Relaxed structures: amorphous SiO2/HfO2 with an oxide layer of 50% Pr and 50% Sr

Each slab has the added oxide between SiO2 below and HfO2 above. Learned potentials melted, quenched and relaxed it. DFT then relaxed only its middle, for up to 12 steps.

A slab (Hf24O106Pr4Si24Sr4), relaxed in r2SCAN:
162
Lattice="10.5 0 0 0 10.5 0 0 0 29" pbc="T T F"
O 7.549 8.555 5.085
O 10.416 8.448 5.222
O 9.002 6.321 5.267
O 5.518 10.246 5.43
O 6.22 2.295 5.617
Si 8.935 7.883 5.627
O 3.552 1.296 5.727
O 8.865 1.651 5.81
O 2.268 9.375 5.839
O 2.024 6.709 5.879
O 0.997 1.225 5.955
O 0.493 4.634 6.025
Si 5.123 1.172 6.107
O 8.237 4.099 6.077
Si 1.264 8.144 6.126
Si 6.49 9.203 6.164
Si 7.66 2.62 6.329
Si 9.44 5.14 6.295
Si 2.34 0.419 6.361
Si 1.809 5.321 6.746
Si 10.136 1.412 6.78
O 3.163 4.462 7.048
O 5.609 8.139 7.02
O 8.773 8.165 7.235
O 7.305 10.165 7.213
O 9.89 0.076 7.659
O 5.156 1.197 7.745
O 0.75 8.021 7.675
O 10.246 2.674 7.809
O 9.471 5.821 7.773
O 7.465 2.416 7.933
Si 8.641 9.618 7.937
O 2.434 0.303 7.971
O 1.423 5.681 8.299
O 5.323 3.706 8.445
Si 4.047 4.688 8.44
O 4.529 6.225 8.451
Si 0.167 6.698 8.471
Si 5.025 7.752 8.496
Si 6.013 2.256 8.642
O 3.753 8.69 8.912
Si 2.979 10.042 9.285
Si 9.953 2.736 9.429
O 8.354 9.3 9.53
O 6.15 7.939 9.612
O 3.274 4.255 9.762
O 9.613 4.259 9.842
O 8.869 1.617 9.981
O 4.003 0.474 10.113
O 10.354 6.775 10.052
O 6.107 1.979 10.201
O 1.786 9.748 10.332
Si 7.182 8.751 10.575
O 0.498 2.285 10.661
Si 5.322 0.793 10.94
Si 10.277 5.325 10.878
O 6.362 10.1 11.14
Si 2.985 4.673 11.272
O 1.365 5.029 11.265
Si 9.714 1.468 11.411
O 10.321 0.03 11.871
O 3.667 5.947 11.943
O 7.418 7.967 11.934
Si 1.407 10.148 11.859
O 3.219 3.371 12.215
O 9.638 5.479 12.316
O 4.893 1.294 12.422
O 2.299 0.868 12.477
O 8.835 2.031 12.617
Si 3.433 1.954 12.926
O 1.676 8.952 12.886
Pr 1.492 6.706 13.064
Pr 5.684 7.112 13.517
Sr 7.081 0.526 13.785
Pr 8.39 4.01 13.898
O 6.352 5.081 14.03
O 3.532 1.981 14.509
O 5.552 9.233 14.533
O 3.353 6.899 14.568
O 10.46 6.658 14.753
Sr 3.109 10.033 14.837
O 6.968 2.501 15.135
O 10.368 4.051 15.168
Sr 4.861 3.853 15.437
Si 10.379 5.474 15.873
Sr 9.33 8.355 15.875
O 6.801 7.167 15.985
O 7.69 10.203 16.063
O 1.504 8.72 16.277
O 8.849 5.689 16.517
Hf 3.025 7.254 16.464
Hf 6.097 8.979 16.478
O 1.299 5.871 16.727
O 4.063 8.892 16.714
Pr 7.155 1.79 17.317
Hf 7 5.935 17.487
O 4.654 6.397 17.51
O 5.555 0.317 17.748
O 6.024 4.003 17.712
O 3.056 3.731 17.921
O 0.285 0.517 17.958
O 10.074 7.976 18.11
O 0.474 3.738 18.212
Hf 1.333 9.181 18.227
O 7.154 7.736 18.415
O 2.777 0.17 18.466
Hf 1.815 2.062 18.557
O 2.483 7.453 18.618
Hf 1.78 5.316 18.652
O 8.624 2.209 19.125
O 8.346 5.485 19.074
Hf 4.647 3.856 19.405
Hf 4.551 0.466 19.48
Hf 4.453 7.138 19.496
Hf 9.62 0.475 19.642
Hf 9.53 3.958 19.592
Hf 8.856 7.69 19.579
O 8.279 9.578 19.736
O 3.303 2.2 19.838
O 5.773 2.139 19.948
O 3.295 5.422 19.907
O 5.781 5.654 19.885
O 5.087 9.052 19.944
O 0.537 2.094 20.106
O 0.395 5.568 20.051
O 0.48 9.327 20.087
O 4.513 0.401 21.677
O 9.763 0.4 21.669
O 4.508 3.904 21.68
O 9.76 3.908 21.67
O 4.509 7.401 21.679
O 9.76 7.4 21.669
O 1.79 0.397 21.868
O 7.037 0.399 21.87
O 1.787 3.896 21.871
O 7.034 3.9 21.874
O 1.788 7.396 21.873
O 7.036 7.399 21.875
Hf 0.677 2.145 22.153
Hf 5.925 2.148 22.163
Hf 0.674 5.646 22.156
Hf 5.922 5.65 22.165
Hf 0.677 9.145 22.154
Hf 5.926 9.149 22.163
Hf 3.26 0.395 23.261
Hf 8.514 0.397 23.255
Hf 3.258 3.895 23.264
Hf 8.512 3.899 23.257
Hf 3.259 7.395 23.264
Hf 8.513 7.397 23.258
O 4.555 2.149 23.635
O 9.807 2.151 23.623
O 4.553 5.65 23.638
O 9.806 5.651 23.63
O 4.555 9.148 23.634
O 9.807 9.148 23.625
O 2.113 2.144 23.685
O 7.368 2.148 23.684
O 2.112 5.644 23.686
O 7.365 5.649 23.688
O 2.113 9.147 23.685
O 7.367 9.15 23.686

A slab (Hf24O106Pr4Si24Sr4), relaxed in r2SCAN:
162
Lattice="10.5 0 0 0 10.5 0 0 0 29" pbc="T T F"
O 5.884 4.93 5.108
O 6.747 2.186 5.194
O 7.482 9.965 5.26
O 4.007 6.961 5.393
O 6.456 7.503 5.406
O 4.28 2.982 5.557
O 2.08 8.963 5.601
O 2.395 1.121 5.676
O 1.597 6.34 5.73
Si 5.82 3.424 5.764
O 1.711 3.65 5.76
Si 5.43 6.338 5.835
Si 7.099 0.85 6.061
Si 2.645 7.499 6.082
O 8.898 7.745 6.119
Si 7.484 8.54 6.072
Si 2.865 2.581 6.197
O 9.919 5.189 6.179
Si 1.023 4.974 6.371
Si 1.762 10.338 6.431
O 0.201 0.15 6.76
O 5.765 0.5 6.96
Si 9.241 6.435 7.009
O 8.332 1.097 7.08
O 6.34 3.605 7.305
O 5.428 6.012 7.451
O 7.07 8.876 7.62
O 7.943 5.783 7.7
O 2.886 7.628 7.687
O 3.097 2.569 7.796
Si 9.657 0.679 7.891
O 2.472 10.2 7.875
O 1.308 4.886 7.973
Si 6.574 5.019 8.087
O 10.321 6.966 8.13
Si 6.027 9.979 8.211
Si 3.154 8.936 8.608
O 10.076 2.051 8.685
O 4.735 9.194 8.739
O 9.251 10.048 8.963
Si 0.614 5.888 9.079
Si 2.97 2.594 9.372
O 6.713 0.017 9.592
O 6.269 4.903 9.594
O 1.757 6.572 9.944
O 1.636 2.248 10.047
O 2.646 8.926 10.133
Si 8.232 0.032 10.166
O 4.252 2.855 10.232
O 10.134 5.198 10.202
Si 10.41 1.844 10.372
O 8.681 1.507 10.641
Si 1.883 7.791 11
O 0.38 0.419 11.131
Pr 7.38 5.726 11.314
O 8.575 9.504 11.39
O 0.432 8.304 11.476
O 10.392 2.995 11.561
O 3.805 4.903 11.74
Si 4.667 3.531 11.766
Si 10.416 4.603 11.761
O 6.22 3.759 11.985
Si 10.154 9.67 11.954
O 2.822 7.285 12.202
O 1.291 5.14 12.363
O 9.142 4.961 12.665
Si 2.802 5.701 12.752
Sr 5.529 8.983 12.845
O 6.105 0.889 12.936
O 3.99 2.526 12.872
O 6.581 6.879 12.914
Sr 7.989 2.355 13.098
O 10.258 9.956 13.502
O 3.693 0.084 13.735
Si 4.777 1.305 13.718
Pr 1.464 1.185 14.043
O 3.129 5.643 14.266
O 9.866 2.182 14.663
Sr 7.789 5.792 14.717
O 6.969 3.608 14.968
O 5.993 9.378 15.094
O 4.894 1.703 15.302
O 1.664 10.119 15.525
O 8.199 7.871 15.674
Si 6.993 8.81 16.229
Pr 10.234 9.129 16.237
O 1.589 2.467 16.26
Pr 3.884 9.947 16.276
Hf 10.069 2.449 16.55
Hf 6.182 2.813 16.514
Sr 3.73 5.96 16.47
O 7.906 10 16.941
O 2.8 8.044 17.116
O 5.824 8.116 17.191
O 8.037 2.305 17.257
O 4.479 3.743 17.255
O 10.297 0.671 17.472
O 9.939 4.153 17.662
O 6.718 4.528 17.784
O 5.846 1.057 17.921
Hf 2.806 2.807 17.877
O 2.118 4.718 17.934
O 3.113 0.811 18.128
O 0.35 7.972 18.155
Hf 7.866 0.626 18.627
O 7.862 7.865 18.75
Hf 8.25 4.01 18.959
O 4.303 6.402 18.995
Hf 2.502 7.987 19.01
Hf 5.909 7.834 19.225
Hf 5.226 4.507 19.34
Hf 0.694 4.683 19.266
O 4.187 9.171 19.302
Hf 0.347 0.778 19.431
O 9.21 2.131 19.442
Hf 4.697 0.71 19.492
O 1.369 2.692 19.612
O 4.107 2.763 19.612
O 9.393 5.675 19.581
Hf 9.546 7.795 19.603
O 9.31 9.943 19.623
O 6.563 9.953 19.838
O 6.764 2.942 19.889
O 1.582 6.356 19.949
O 1.571 9.685 19.901
O 6.644 5.959 19.959
O 0.229 0.956 21.518
O 5.48 0.953 21.52
O 0.225 4.443 21.528
O 5.476 4.442 21.522
O 0.228 7.942 21.518
O 5.479 7.943 21.516
O 2.754 0.946 21.709
O 8.004 0.949 21.716
O 2.75 4.442 21.722
O 8.001 4.446 21.725
O 2.75 7.94 21.706
O 8.001 7.947 21.713
Hf 1.634 2.693 22.008
Hf 6.886 2.697 22.01
Hf 1.633 6.19 22.007
Hf 6.886 6.195 22.005
Hf 1.638 9.693 21.995
Hf 6.888 9.697 22.003
Hf 4.22 0.943 23.099
Hf 9.473 0.947 23.103
Hf 4.221 4.441 23.105
Hf 9.469 4.445 23.111
Hf 4.218 7.94 23.095
Hf 9.47 7.946 23.1
O 0.262 2.693 23.482
O 3.07 2.689 23.534
O 5.51 2.695 23.479
O 8.322 2.696 23.539
O 0.26 6.198 23.479
O 3.071 6.196 23.531
O 5.509 6.194 23.471
O 8.32 6.201 23.533
O 0.261 9.697 23.462
O 3.071 9.691 23.52
O 5.509 9.694 23.467
O 8.322 9.696 23.531

A slab (Hf24O106Pr4Si24Sr4), relaxed in r2SCAN:
162
Lattice="10.5 0 0 0 10.5 0 0 0 29" pbc="T T F"
O 0.84 8.941 5.028
O 9.098 7.178 5.271
O 5.346 7.885 5.347
O 3.725 9.862 5.292
O 8.989 4.465 5.533
O 6.382 10.398 5.482
O 1.665 0.791 5.595
O 8.192 1.866 5.688
O 4.191 5.452 5.724
O 6.791 5.821 5.748
Si 2.143 9.735 5.732
O 2.261 3.598 5.76
Si 9.937 8.491 5.807
Si 5.168 9.394 5.915
O 8.937 9.77 5.897
Si 8.383 5.905 6.017
Si 5.375 6.476 6.146
Si 7.77 0.373 6.196
Si 1.586 2.216 6.357
Si 9.028 3.075 6.385
O 0.037 2.566 6.563
Si 2.922 4.879 6.551
O 1.899 6.135 6.79
O 2.336 8.826 7.094
O 10.449 7.977 7.262
O 5.347 9.317 7.544
O 8.534 5.994 7.643
Si 1.474 7.513 7.57
O 2.355 1.893 7.744
O 5.153 6.781 7.743
O 7.542 0.557 7.792
O 8.458 3.424 7.883
O 3.437 4.273 7.982
Si 5.214 8.133 8.658
Si 2.932 2.97 8.797
Si 8.52 4.809 8.753
O 1.533 7.143 9.128
O 10.014 5.294 9.334
Si 7.739 0.579 9.384
O 4.275 2.438 9.504
O 3.997 8.548 9.644
O 6.418 7.769 9.683
O 8.375 9.63 9.748
O 8.751 1.737 9.866
O 1.784 3.321 9.881
Si 0.386 6.452 10.043
O 6.31 0.837 10.157
O 7.862 4.244 10.157
Si 4.931 1.565 10.689
O 10.03 7.665 10.655
O 3.837 0.391 10.991
Si 8.577 2.931 10.966
Si 9.023 8.875 11.037
Si 3.938 9.278 11.126
Si 1.081 3.943 11.192
O 1.214 5.583 11.158
Si 6.319 7.726 11.318
O 10.083 3.435 11.411
O 5.446 9.061 11.784
O 7.797 8.144 11.874
O 5.184 2.503 11.971
O 5.743 6.455 12.03
O 2.822 8.595 12.011
O 9.575 9.964 12.036
O 7.957 2.327 12.293
O 1.947 3.556 12.495
Sr 3.377 6.247 12.684
Sr 1.064 9.665 13.207
Pr 7.37 0.001 13.278
Si 5.462 2.772 13.613
O 2.309 1.172 13.779
Si 2.428 2.771 13.822
O 3.945 3.322 14.098
O 6.494 3.9 14.078
O 1.419 6.137 14.116
O 5.75 1.323 14.263
Sr 8.809 3.19 14.41
Sr 6.731 6.362 14.359
O 9.233 5.588 14.56
O 10.174 8.111 14.567
O 9.058 0.612 14.753
Si 0.016 6.511 14.838
O 4.367 6.326 14.92
O 7.415 8.932 15.042
O 1.696 3.181 15.242
Hf 9.2 9.409 15.751
Pr 2.755 5.352 15.984
Pr 2.427 1.071 16.174
O 0.488 6.451 16.433
O 0.689 10.157 16.422
O 4.123 1.54 17.803
O 9.129 8.926 17.756
O 4.199 4.78 18.039
O 4.043 7.937 18.009
Pr 5.546 9.965 17.981
O 6.788 1.513 18.144
O 6.73 7.967 18.146
O 9.531 1.399 18.206
O 1.55 4.678 18.216
O 9.514 4.651 18.194
O 6.701 4.769 18.207
O 1.52 1.416 18.284
Hf 0.291 6.371 18.423
Hf 5.496 3.057 18.529
O 1.231 8.252 18.45
Hf 0.226 10.114 18.5
Hf 5.417 6.477 18.608
Hf 0.132 3.039 18.74
Hf 8.076 8.38 19.63
Hf 2.939 1.262 19.744
Hf 8.098 1.28 19.708
Hf 8.093 4.819 19.7
O 9.217 6.675 19.654
Hf 2.843 8.25 19.675
O 3.958 10.024 19.651
Hf 2.901 4.754 19.767
O 4.068 3.003 19.969
O 9.288 10.044 19.991
O 9.232 3.05 20.136
O 1.508 6.399 20.148
O 4.033 6.479 20.074
O 6.761 10.038 20.051
O 1.517 3.058 20.237
O 6.722 3.068 20.175
O 6.739 6.484 20.209
O 1.522 10.12 20.175
O 2.654 1.279 21.849
O 7.903 1.29 21.84
O 2.656 4.785 21.847
O 7.906 4.776 21.84
O 2.652 8.281 21.848
O 7.9 8.278 21.84
O 0.128 1.283 22.035
O 5.376 1.283 22.035
O 0.131 4.784 22.04
O 5.379 4.782 22.033
O 0.126 8.283 22.034
O 5.375 8.283 22.036
Hf 1.248 3.033 22.331
Hf 6.499 3.032 22.326
Hf 1.247 6.534 22.333
Hf 6.495 6.533 22.323
Hf 1.246 10.033 22.331
Hf 6.492 10.033 22.323
Hf 3.914 1.281 23.431
Hf 9.161 1.282 23.424
Hf 3.916 4.781 23.429
Hf 9.16 4.78 23.426
Hf 3.91 8.281 23.431
Hf 9.159 8.281 23.424
O 2.625 3.034 23.801
O 7.872 3.034 23.801
O 2.622 6.534 23.804
O 7.87 6.53 23.792
O 2.619 10.031 23.802
O 7.869 10.034 23.788
O 5.066 3.031 23.853
O 10.313 3.03 23.855
O 5.064 6.531 23.852
O 10.311 6.534 23.856
O 5.062 10.032 23.855
O 10.309 10.032 23.852

A slab (Hf24O106Pr4Si24Sr4), relaxed in r2SCAN:
162
Lattice="10.5 0 0 0 10.5 0 0 0 29" pbc="T T F"
O 9.739 0.756 5.032
O 1.187 9.284 5.162
O 8.251 6.157 5.444
O 9.006 8.667 5.36
O 8.738 3.546 5.459
Si 10.173 9.781 5.618
O 2.245 6.961 5.819
O 3.973 8.956 5.761
O 6.047 0.08 5.877
Si 9.345 2.083 5.943
O 5.645 2.652 5.969
O 3.972 4.904 5.968
O 6.487 8.022 6.03
Si 2.411 8.58 6.034
Si 8.047 7.609 6.157
Si 8.325 4.835 6.381
Si 5.438 9.182 6.436
O 3.032 2.526 6.487
O 0.265 2.458 6.609
Si 4.377 3.445 6.6
Si 6.451 1.424 6.681
Si 2.793 5.747 6.747
O 8.058 1.578 6.803
Si 1.647 2.975 7.241
O 1.712 4.614 7.219
O 6.914 4.845 7.227
O 10.213 9.863 7.239
O 9.506 5.06 7.493
O 2.159 9.079 7.569
O 8.411 7.379 7.766
O 3.34 6.514 8.06
O 5.422 9.258 8.08
O 5.941 1.275 8.214
O 4.755 3.789 8.161
O 0.404 7.352 8.163
Si 0.667 8.96 8.183
Si 9.608 6.411 8.392
Si 6.05 4.673 8.608
O 1.731 2.239 8.67
Si 5.401 0.041 9.101
O 5.539 6.085 9.27
Si 3.929 6.165 9.502
O 6.897 3.898 9.716
O 0.508 9.498 9.693
O 4.057 0.522 9.834
O 9.438 6.013 9.945
Si 1.211 2.436 10.172
O 0.702 3.965 10.249
O 6.416 10.085 10.244
O 10.426 1.494 10.375
O 3.232 5.923 10.819
Si 10.306 10.449 10.816
O 8.743 10.156 10.939
Si 10.049 4.845 10.958
O 2.394 2.011 11.181
Si 7.259 3.544 11.299
Si 7.305 0.295 11.438
Si 3.565 0.877 11.366
O 7.278 1.902 11.372
O 8.835 3.943 11.446
Pr 7.28 7.686 11.825
O 3.048 9.948 11.923
O 0.288 5.519 12.199
O 1.391 7.84 12.214
O 4.724 1.482 12.296
O 6.389 4.474 12.253
O 0.511 10.289 12.26
O 9.281 7.625 12.659
Si 1.796 9.31 12.748
O 6.908 9.896 12.689
Si 0.204 6.996 12.991
O 6.354 7.114 13.657
Si 5.043 1.973 13.871
Pr 2.011 4.606 13.903
O 4.299 3.42 14.069
Hf 5.439 5.305 14.066
O 3.738 6.16 14.107
O 6.628 2.167 14.188
O 1.523 2.428 14.279
O 1.843 9.393 14.314
O 0.588 6.566 14.468
Pr 0.143 0.713 14.75
O 4.54 0.87 14.925
Sr 6.22 9.333 14.914
O 8.474 10.468 15.345
O 9.223 2.516 15.637
Hf 7.544 1.692 15.92
O 5.903 5.128 15.917
Sr 2.428 7.413 15.924
Pr 2.884 2.274 16.186
O 2.095 4.711 16.195
O 1.435 0.469 16.627
Sr 9.531 4.381 17.1
O 6.8 10.434 17.169
O 6.973 2.976 17.534
O 1.035 8.396 17.749
O 3.951 6.143 17.831
Sr 9.179 9.651 17.803
O 4.023 3.566 17.948
Hf 5.651 4.968 17.896
O 3.956 8.839 17.878
O 3.872 0.934 17.967
O 1.033 3.018 17.981
O 7.635 5.684 17.996
Hf 2.236 4.832 18.311
Hf 2.142 10.11 18.336
O 0.453 5.791 18.357
Hf 5.394 10.233 18.476
O 9.043 1.643 19.037
O 0.341 0.002 19.146
Hf 7.412 2.601 19.493
Hf 0.745 7.424 19.472
Hf 4.089 7.479 19.499
Hf 0.541 1.961 19.578
Hf 3.986 2.357 19.582
O 5.842 6.398 19.581
O 9.165 7.719 19.583
O 5.821 1.275 19.696
O 2.431 6.305 19.819
O 2.38 1.105 19.855
Hf 7.838 6.204 19.855
O 5.739 3.842 19.955
O 8.784 4.236 20
O 2.341 8.822 20.024
O 5.582 8.998 20.006
O 2.337 3.662 20.059
O 0.46 2.525 21.661
O 3.985 2.526 21.664
O 7.473 2.523 21.667
O 0.475 7.776 21.659
O 3.995 7.778 21.657
O 7.485 7.775 21.662
O 0.477 5.051 21.859
O 3.983 5.053 21.86
O 7.479 5.054 21.865
O 0.476 10.304 21.852
O 3.981 10.305 21.85
O 7.479 10.305 21.859
Hf 2.228 3.945 22.144
Hf 9.225 3.939 22.15
Hf 2.229 9.194 22.137
Hf 5.731 9.19 22.14
Hf 9.227 9.19 22.143
Hf 5.731 3.94 22.153
Hf 0.472 1.277 23.244
Hf 3.977 1.276 23.245
Hf 0.481 6.529 23.245
Hf 3.986 6.531 23.244
Hf 7.475 1.277 23.252
Hf 7.484 6.53 23.251
O 2.22 2.575 23.611
O 5.725 2.573 23.629
O 9.219 2.574 23.628
O 2.236 7.829 23.608
O 5.736 7.827 23.62
O 9.232 7.826 23.622
O 2.226 0.136 23.662
O 5.723 0.13 23.668
O 9.228 0.131 23.67
O 2.232 5.389 23.668
O 5.73 5.385 23.676
O 9.234 5.383 23.674

A slab (Hf24O106Pr4Si24Sr4), relaxed in r2SCAN:
162
Lattice="10.5 0 0 0 10.5 0 0 0 29" pbc="T T F"
O 0.157 7.94 5.228
O 8.508 2.124 5.261
O 2.84 7.321 5.311
O 8 7.351 5.271
O 0.565 1.267 5.415
O 2.162 9.77 5.425
O 5.884 2.443 5.5
O 5.411 6.386 5.476
O 3.276 1.653 5.631
O 7.429 4.682 5.629
O 9.048 9.944 5.626
Si 1.643 8.293 5.808
Si 9.534 1 5.894
Si 7.337 3.072 5.934
Si 6.974 6.236 5.947
Si 9.2 8.319 5.878
Si 1.981 0.748 6.04
Si 3.934 6.487 6.17
Si 4.66 1.943 6.45
O 3.195 5.057 6.395
O 4.979 0.571 7.266
O 1.437 8.235 7.405
O 9.583 1.3 7.497
O 7.467 2.858 7.542
O 4.41 3.12 7.539
O 7.012 6.582 7.548
O 9.196 7.953 7.48
O 4.149 7.168 7.612
O 1.915 0.639 7.686
Si 3.121 4.091 7.683
O 1.792 3.168 7.815
O 7.395 0.229 8.112
Si 8.22 1.629 8.3
O 0.504 5.928 8.302
Si 5.835 0.018 8.519
Si 8.152 7.243 8.509
O 5.696 8.939 8.586
Si 1.095 7.386 8.71
Si 1.863 1.843 8.777
Si 4.397 8.079 8.926
O 3.542 4.767 9.085
O 9.677 3.743 9.291
O 8.727 6.038 9.417
O 3.361 9.271 9.359
Si 10.137 5.249 9.527
O 2.362 7.012 9.652
O 0.213 8.256 9.731
O 7.824 8.306 9.72
O 5.6 0.949 9.806
O 0.605 1.784 9.811
O 2.994 1.362 9.869
O 8.407 1.772 9.892
O 4.782 6.955 10.058
Si 3.466 5.98 10.17
Si 9.78 2.531 10.381
Si 3.007 10.339 10.541
Sr 5.641 3.813 10.783
O 0.512 5.25 10.849
O 1.567 9.965 11.229
Si 0.45 8.734 11.271
Si 7.91 8.811 11.259
Si 5.643 0.55 11.411
O 3.425 5.248 11.555
O 6.896 10.035 11.568
O 4.215 10.269 11.612
O 9.444 9.314 11.669
O 9.71 2.713 11.96
O 5.684 1.926 12.188
O 0.85 7.607 12.323
O 7.544 7.651 12.317
O 6.797 5.093 12.432
Hf 1.553 5.335 12.613
Si 6.751 6.517 13.226
O 1.937 3.6 13.463
Pr 0.746 1.415 13.558
O 5.228 6.953 13.576
Pr 8.431 3.961 13.808
O 10.427 5.408 13.768
O 2.815 0.869 14.094
O 2.659 6.173 14.156
Sr 4.644 2.429 14.413
Pr 10.002 7.717 14.373
O 7.713 6.403 14.538
Si 3.982 6.994 14.662
O 6.977 2.777 14.816
O 0.739 9.75 14.753
O 3.569 8.522 14.933
O 0.141 2.448 15.461
Hf 2.599 10.109 15.578
Pr 1.278 4.562 15.692
O 4.443 6.326 16.064
O 10.478 6.445 16.139
O 4.23 0.872 16.298
Sr 7.147 1.854 16.998
Sr 6.978 7.038 16.999
O 9.097 0.438 17.274
O 1.835 0.584 17.344
O 5.09 3.13 17.529
O 9.155 3.26 17.489
O 1.927 8.48 17.513
O 5.171 8.555 17.529
Hf 0.019 1.726 17.614
O 1.896 3.153 17.55
O 9.065 8.222 17.613
O 2.039 5.843 17.841
Hf 3.669 7.218 17.835
Hf 3.531 1.862 17.877
Hf 0.284 7.179 17.979
O 7.231 5.252 18.471
O 6.993 0.244 18.815
O 4.557 5.894 18.917
Hf 8.801 9.716 18.972
Hf 5.534 4.231 19.142
O 10.386 5.556 19.111
O 3.738 0.374 19.194
Hf 8.788 4.238 19.155
Hf 1.724 4.343 19.215
Hf 5.501 9.55 19.218
Hf 1.869 9.782 19.172
O 0.124 0.358 19.259
O 0.2 3.027 19.585
O 3.54 3.24 19.622
O 3.524 8.324 19.635
O 0.281 8.359 19.649
O 7.134 8.352 19.647
O 7.177 3.024 19.685
O 1.891 4.253 21.294
O 5.388 4.26 21.292
O 8.89 4.254 21.29
O 1.892 9.502 21.294
O 5.389 9.509 21.29
O 8.886 9.505 21.291
O 1.889 1.724 21.486
O 5.388 1.732 21.484
O 8.89 1.727 21.486
O 1.889 6.974 21.488
O 5.389 6.982 21.491
O 8.889 6.977 21.481
Hf 0.14 2.841 21.776
Hf 3.638 2.845 21.776
Hf 7.14 2.846 21.773
Hf 0.14 8.091 21.773
Hf 3.638 8.094 21.778
Hf 7.14 8.096 21.774
Hf 1.889 0.255 22.878
Hf 5.388 0.259 22.874
Hf 8.888 0.256 22.876
Hf 1.888 5.505 22.879
Hf 5.388 5.508 22.879
Hf 8.889 5.507 22.873
O 0.139 4.211 23.247
O 7.139 4.213 23.247
O 0.137 9.461 23.244
O 7.139 9.463 23.249
O 0.139 1.403 23.305
O 3.638 1.404 23.302
O 7.138 1.406 23.299
O 3.64 4.213 23.25
O 0.136 6.654 23.302
O 3.637 6.654 23.306
O 7.142 6.656 23.301
O 3.64 9.463 23.251

A slab (Hf24O106Pr4Si24Sr4), relaxed in r2SCAN:
162
Lattice="10.5 0 0 0 10.5 0 0 0 30" pbc="T T F"
O 2.934 7.616 5.495
O 2.021 5.082 5.648
O 2.283 10.496 5.863
O 10.009 3.853 6.014
O 4.697 5.555 6.053
Si 3.159 6.142 6.179
O 1.854 2.555 6.268
O 7.084 4.106 6.269
Si 1.091 3.98 6.447
Si 2.674 8.983 6.377
O 6.705 0.15 6.627
Si 2.622 1.268 6.847
O 4.266 1.364 6.835
O 9.384 10.019 6.824
Si 8.585 3.684 6.86
Si 6.032 5.204 6.943
O 4.204 9.258 6.954
Si 5.177 0.056 7.234
O 8.49 2.088 7.204
O 6.965 6.523 7.196
O 1.292 8.655 7.208
Si 8.154 0.487 7.355
O 9.471 7.399 7.427
Si 10.236 8.835 7.62
O 2.877 6.383 7.766
O 1.141 4.42 8.013
O 8.774 4.814 8.041
Si 8.352 6.4 8.059
O 2.164 1.002 8.407
O 5.543 4.683 8.417
Si 2.068 5.465 8.829
O 5.476 10.496 8.797
O 8.065 0.122 8.933
O 10.206 9.215 9.2
O 3.218 4.671 9.639
O 8.026 6.825 9.579
O 1.011 6.287 9.705
Si 4.825 4.699 9.882
Si 2.351 0.912 10.053
Si 9.175 10.209 10.055
O 3.924 1.062 10.245
Si 5.234 0.139 10.339
O 5.43 3.412 10.633
O 1.886 9.986 10.649
O 5.263 6.004 10.745
O 9.767 0.96 10.825
Sr 10.034 3.386 10.922
O 1.881 2.178 11.027
Si 8.339 7.569 10.984
O 8.324 9.166 10.984
O 6.287 1.062 11.142
O 5.02 9.306 11.208
Si 0.736 6.451 11.312
O 9.736 7.01 11.514
Si 5.513 2.319 11.807
O 1.847 7.515 11.842
O 0.875 5.08 12.06
O 7.221 7.164 12.092
Si 1.69 9.152 12.065
Si 5.766 6.46 12.21
O 3.434 4.146 12.299
Si 2.732 2.72 12.428
O 4.14 1.78 12.596
Si 4.566 9.109 12.775
O 0.338 9.416 12.805
O 4.71 7.47 12.916
O 9.088 3.314 13.025
O 3.007 9.469 12.959
O 6.411 2.732 13.078
O 5.939 5.295 13.287
Pr 10.06 0.977 13.542
O 1.741 2.578 13.66
Pr 2.636 5.561 13.878
O 5.361 9.884 13.921
Si 6.111 3.948 14.145
O 8.37 0.027 14.419
Si 9.048 3.887 14.529
Sr 8.458 8.21 14.604
Hf 5.004 1.31 14.793
O 9.517 5.413 14.79
O 4.821 3.453 14.941
O 7.422 4.017 15.094
O 3.357 0.895 15.472
O 9.817 2.798 15.457
O 3.95 6.276 15.593
O 1.598 4.899 15.841
O 0.568 0.167 15.878
Pr 1.694 2.359 16.227
O 10.227 7.603 16.248
Sr 4.646 8.737 16.309
O 6.039 1.312 16.425
Sr 8.517 0.877 16.635
O 7.066 8.444 16.582
Hf 10.382 5.689 16.665
Hf 0.818 9.127 17.067
O 2.491 7.986 17.158
Hf 3.019 5.809 17.295
Pr 6.693 4.712 17.728
O 9.041 4.867 17.825
O 2.991 3.687 17.882
O 4.173 0.114 17.954
O 9.464 9.482 18.036
O 7.726 2.64 18.148
O 1.183 5.905 18.269
O 4.695 6.09 18.324
O 0.525 2.75 18.358
Hf 5.758 1.405 18.487
Hf 7.577 8.615 18.474
O 1.382 10.22 18.738
O 7.199 0.181 18.83
O 7.153 6.668 18.964
Hf 9.261 3.223 19.266
O 5.601 3.26 19.402
O 5.779 8.827 19.436
Hf 3.228 10.079 19.535
Hf 2.009 3.306 19.622
O 0.428 8.057 19.894
Hf 10.166 9.866 19.946
Hf 5.428 6.938 19.988
O 4.886 0.71 20.345
O 2.607 1.51 20.259
O 2.8 5.043 20.298
Hf 1.073 6.293 20.296
O 3.52 8.111 20.344
O 9.629 1.385 20.353
O 0.043 4.589 20.432
O 8.323 9.04 20.497
O 8.036 4.125 20.592
Hf 6.382 10.05 21.206
Hf 6.274 3.445 21.333
O 5.302 5.402 21.356
O 7.104 1.634 21.607
O 7.809 6.604 21.762
O 5.762 8.11 21.924
O 2.235 9.918 21.923
O 1.87 3.274 22.048
O 10.246 9.893 22.046
O 2.089 6.534 22.063
Hf 3.446 1.282 22.185
Hf 9.052 1.139 22.337
O 4.494 3.1 22.337
Hf 9.085 4.962 22.302
O 10.131 6.752 22.3
Hf 3.389 4.894 22.362
Hf 3.677 8.318 22.371
O 9.74 3.057 22.541
O 4.673 10.242 22.609
Hf 8.748 8.261 22.708
O 7.745 10.055 22.705
O 7.176 4.474 23.082
Hf 6.303 6.338 23.161
O 4.307 6.485 23.423
Hf 1.053 9.991 23.635
Hf 0.877 3.106 23.742
O 2.265 1.323 23.848
Hf 0.992 6.644 23.761
O 10.261 1.141 24.029
O 2.346 8.37 24.001
O 2.258 4.749 24.071
O 10.282 4.932 24.082
O 7.578 7.465 24.113
O 10.319 8.402 24.186
